Relaxed point defects in CdSnSbAs (Cc)

Each is one defect in a periodic cell, named by the atoms that it adds and removes. Nearby atoms may have rearranged, and its site needn't be the most stable one. Unless it was free, the lattice is the bulk crystal's, which may come from another functional.

One Sn vacancy (As12Cd12Sb12Sn11, charge -3, atomic moments summing to 0.5 μB), loosely relaxed in HSE06:
47
Lattice="-4.4094 -8.9508 6.1881 4.4094 -8.9508 -6.1881 9.0145 -4.4754 6.2248" pbc="T T T"
Sb 4.531 -10.014 -4.614
Sn 6.873 -9.959 -3.06
Cd 2.155 -10.027 -3.023
Sb 2.327 -7.337 -1.972
As 2.27 -3.741 -1.727
As 2.311 -12.298 -1.576
Sb 6.839 -12.329 -1.559
As 11.264 -12.348 -1.418
Sn 4.509 -7.881 -0.139
Cd 4.486 -12.184 -0.016
Sn 0.31 -3.377 -0.042
Sn 0.256 -12.526 0.105
Sn 9.098 -12.287 0.141
Cd 0.042 -16.473 0.16
Sb 0.163 -10.04 1.469
As 4.606 -9.994 1.503
As 0.126 -5.562 1.461
Sb 4.659 -5.564 1.485
Sb 4.577 -14.537 1.586
As 9.027 -14.529 1.57
As -0.208 -14.439 1.817
Sb 9.48 -10.198 1.942
Cd 6.871 -10.144 2.942
Cd 2.128 -14.739 3.016
Cd 2.304 -5.705 3.019
Sn 2.482 -10.007 3.072
Sn -1.965 -5.5 3.07
Cd 6.723 -19.144 3.209
Sn 6.917 -14.498 3.159
Cd -2.122 -10.33 3.167
Sn 6.924 -5.488 3.165
Sb 2.388 -12.348 4.633
As 6.823 -12.31 4.626
As 2.387 -7.86 4.624
Sb -2.094 -7.848 4.644
As 2.42 -16.818 4.732
Sb 6.919 -7.85 4.674
Sb 6.881 -16.795 4.786
Cd 9.15 -12.183 6.01
Cd -0.099 -12.159 6.058
Sn 4.723 -12.441 6.23
Sn 0.259 -7.91 6.202
Cd 4.557 -7.754 6.199
Cd 4.529 -16.896 6.444
As 0.187 -10.063 7.731
As 4.671 -14.564 7.817
Sb 4.658 -10.094 7.796
